Relaxed surfaces of MoN3Li3 (Cc)

Miller indices refer to the conventional cell with roughly a = 5.9 Å, b = 9.9 Å, c = 5.7 Å, beta = 109.5°. A slab's termination, or an adsorbate's site, needn't be the most stable one. Unless it was free, the lattice is the bulk crystal's, which may come from another functional.

A (110) slab (18 Li, 6 Mo and 18 N atoms), relaxed in r2SCAN with the first 17 atoms held:
42
Lattice="5.8554 0 0 0.9701 5.7955 0 0 0 28.7633" pbc="T T F"
Li 2.976 3.948 11.867
Li 4.045 1.608 12.093
N 4.846 3.338 12.542
Li 5.903 5.076 12.466
Li 2.042 0.932 13.241
N 1.918 4.858 13.35
N 4.165 1.014 13.97
Mo 4.881 2.654 14.191
Li 0.147 0.402 14.532
N 0.863 2.252 14.696
Mo 1.954 3.874 14.84
N 3.791 3.681 15.455
Li 4.969 5.625 15.735
N 1.238 4.975 16.075
Li 1.035 1.396 16.67
Li 3.075 4.851 16.896
Li 3.963 2.523 17.269
Li 5.686 4.602 7.158
N 5.689 0.321 7.826
Li 1.15 1.755 7.795
N 2.877 1.502 8.534
Li 4.765 1.961 8.601
N 6.107 3.51 8.807
Mo 6.703 5.165 9.334
Li 2.301 3.037 9.565
N 2.602 4.887 10.004
Mo 2.811 0.618 10.071
N 4.647 0.336 10.631
Li 6.14 2.491 11.162
N 2.204 1.835 11.262
N 2.924 0.789 17.303
N 5.829 2.328 18.126
Li 1.124 4.192 18.093
N 3.138 4.288 18.774
Mo 2.908 0.144 18.983
Li 4.984 3.702 19.159
N 5.713 5.596 19.579
Mo 5.862 1.456 19.704
N 1.861 1.227 20.144
Li 3.054 2.841 20.318
N 5.089 2.641 20.791
Li 5.723 4.431 21.198

A (100) slab (24 Li, 8 Mo and 24 N atoms), relaxed in r2SCAN with the first 20 atoms held:
56
Lattice="5.8554 0 0 0 10.2355 0 0 0 25.1508" pbc="T T F"
Li 4.933 0.638 11.847
Li 2.042 2.461 11.756
Mo 4.881 4.427 11.787
Mo 1.954 5.809 11.787
Li 4.969 7.775 11.756
Li 2.005 9.597 11.847
N 4.165 2.875 12.362
N 0.863 4.309 12.422
N 3.791 5.927 12.422
N 1.238 7.361 12.362
N 0.948 0.861 12.729
N 3.876 9.375 12.729
Li 0.147 2.599 13.145
Li 3.075 7.637 13.145
Mo 0.984 0.691 14.507
Li 3.999 2.657 14.476
Li 1.072 7.579 14.476
Mo 3.911 9.544 14.507
Li 1.035 4.479 14.567
Li 3.963 5.756 14.567
Li 4.518 0.559 6.731
Li 1.59 9.677 6.731
N 2.729 0.856 7.225
N 5.656 9.379 7.225
Mo 2.788 0.789 8.987
Mo 5.716 9.446 8.987
Li 0.301 2.681 9.422
Li 2.848 4.285 9.361
Li 5.776 5.95 9.361
Li 3.229 7.555 9.422
N 4.645 0.749 9.603
N 1.717 9.486 9.603
N 2.199 2.361 9.688
N 5.126 7.874 9.688
N 4.858 4.251 9.991
N 1.931 5.984 9.991
Li 4.044 2.476 10.422
Li 1.116 7.759 10.422
N 0.214 2.211 15.022
N 3.142 8.024 15.022
N 2.818 0.814 15.182
N 5.746 9.422 15.182
N 3.07 4.152 15.45
N 0.142 6.084 15.45
Li 1.891 2.577 16.006
Li 4.818 7.659 16.006
Li 3.589 1.28 16.984
Li 0.661 8.956 16.984
Mo 3.322 4.252 17.24
Mo 0.395 5.983 17.24
N 2.608 2.719 17.847
N 5.536 7.517 17.847
N 5.129 4.598 17.917
N 2.201 5.637 17.917
Li 1.041 3.713 18.614
Li 3.969 6.522 18.614

A (22-1) slab (30 Li, 10 Mo and 30 N atoms), relaxed in r2SCAN with the first 28 atoms held:
70
Lattice="5.8761 0 0 0.9044 11.146 0 0 0 27.2922" pbc="T T F"
Mo 1.45 4.513 11.276
N 1.337 6.443 11.516
Li 5.102 7.322 11.626
Li 3.079 10.065 11.899
N 2.468 0.966 12.129
Li 4.306 0.317 12.316
N 5.392 9.456 12.267
Li 0.579 1.615 12.523
N 0.485 3.693 12.536
Li 4.337 4.341 12.965
N 3.906 6.533 13.205
Mo 2.17 7.021 13.193
Li 4.205 8.502 13.522
N 2.263 8.934 13.547
Mo 6.359 9.725 13.765
N 5.342 0.508 14.005
Li 3.231 1.388 14.115
Li 1.208 4.131 14.388
N 1.501 6.177 14.617
N 3.521 3.521 14.756
Li 3.339 5.529 14.805
Li 5.489 6.826 15.012
N 5.395 8.904 15.025
Li 3.37 9.553 15.454
N 2.035 0.598 15.693
Mo 0.299 1.087 15.682
Li 2.334 2.567 16.011
N 0.392 2.999 16.036
Li 1.655 8.173 7.019
N 3.313 8.906 7.483
N 6.206 7.039 7.702
Li 0.644 5.111 7.911
Mo 4.764 7.925 8.378
Mo 3.381 10.253 8.892
N 2.31 1.034 9.041
N 5.125 9.6 9.196
Li 0.419 1.591 9.347
N 4.238 6.874 9.743
N 0.434 4.319 9.759
Li 4.195 4.959 9.848
Li 6.215 6.329 9.77
N 2.362 9.613 10.155
Li 2.504 7.644 10.274
Li 6.341 10.125 10.592
N 4.886 1.295 10.711
Mo 3.137 1.742 10.66
Li 5.192 3.216 11.006
N 3.199 3.691 11.006
Mo 4.49 3.783 16.262
N 4.49 5.701 16.552
Li 2.397 6.872 16.726
Li 6.4 9.301 16.868
N 5.491 0.221 17.04
N 2.592 8.793 17.307
N 3.439 3.105 17.54
Li 1.419 3.89 17.459
Li 2.413 10.897 17.496
Li 3.856 1.002 17.87
Mo 5.493 6.279 18.159
N 1.349 5.663 18.311
N 5.52 8.118 18.343
Li 3.236 4.86 18.557
Mo 3.785 9.098 18.675
Li 1.536 7.972 18.949
N 3.781 10.87 18.973
N 4.738 5.535 19.618
Li 0.606 4.888 19.981
N 2.96 8.502 20.198
Li 4.019 7.018 20.559
Li 2.901 10.375 20.592
